Relaxed structures: NiAl(110) on CaTiO3(001) (orthorhombic perovskite structure)

The metal film is strained to fit the substrate, and the learned potential PET-MAD placed it. DFT then relaxed the substrate's upper half and the film's two nearest planes, with the rest of the film rigid.

The substrate's slab alone (8 Ca, 24 O and 8 Ti atoms), relaxed in r2SCAN+rVV10:
40
Lattice="5.4347 0 0 0 7.6078 0 0 0 29.7524" pbc="T T F"
O 4.517 0.058 5.5
O 4.517 3.744 5.5
O 2.549 5.705 5.979
Ca 0.188 5.705 6.199
Ca 0.227 1.901 6.401
O 2.591 1.901 6.447
Ti 3.031 3.855 6.432
Ti 3.031 7.555 6.432
O 1.121 3.99 7.495
O 1.121 7.42 7.495
O 3.794 4.058 8.058
O 3.794 7.353 8.058
O 5.297 1.902 8.684
Ti 0.14 0.014 9.054
Ca 2.972 1.901 9.133
Ti 0.14 3.789 9.054
Ca 2.568 5.705 9.132
O 0.127 5.705 9.452
O 1.579 0.308 10.22
O 1.579 3.496 10.22
O 4.305 0.302 10.692
O 4.305 3.501 10.691
O 2.836 5.705 11.432
Ti 2.855 0.012 11.841
Ca 0.255 1.902 11.76
Ti 2.855 3.791 11.841
Ca 5.289 5.705 11.75
O 2.576 1.902 12.206
O 1.071 4.057 12.832
O 1.071 7.354 12.832
O 3.827 3.993 13.403
O 3.827 7.418 13.403
O 5.302 1.902 14.44
Ca 2.937 1.902 14.491
Ti 0.307 3.856 14.458
Ti 0.307 7.555 14.458
Ca 2.9 5.705 14.702
O 5.261 5.705 14.914
O 1.791 0.06 15.393
O 1.791 3.743 15.393

The strained film alone (16 Al and 16 Ni atoms), relaxed in r2SCAN+rVV10:
32
Lattice="5.4347 0 0 0 7.6078 0 0 0 29.7524" pbc="T T F"
Al 1.582 2.034 17.058
Al 4.299 2.034 17.058
Al 1.582 5.838 17.058
Al 4.299 5.838 17.058
Ni 0.223 0.132 17.388
Ni 2.94 0.132 17.388
Ni 0.223 3.936 17.388
Ni 2.94 3.936 17.388
Al 1.582 0.129 19.342
Al 4.299 0.129 19.342
Ni 0.223 2.031 19.34
Ni 2.94 2.031 19.34
Al 1.582 3.933 19.342
Al 4.299 3.933 19.342
Ni 0.223 5.835 19.34
Ni 2.94 5.835 19.34
Ni 0.223 0.126 21.416
Ni 2.94 0.126 21.416
Al 1.581 2.028 21.416
Al 4.299 2.028 21.416
Ni 0.223 3.93 21.416
Ni 2.94 3.93 21.416
Al 1.581 5.832 21.416
Al 4.299 5.832 21.416
Al 1.581 0.126 23.436
Al 4.299 0.126 23.436
Ni 0.223 2.028 23.436
Ni 2.94 2.028 23.436
Al 1.581 3.93 23.436
Al 4.299 3.93 23.436
Ni 0.223 5.832 23.436
Ni 2.94 5.832 23.436
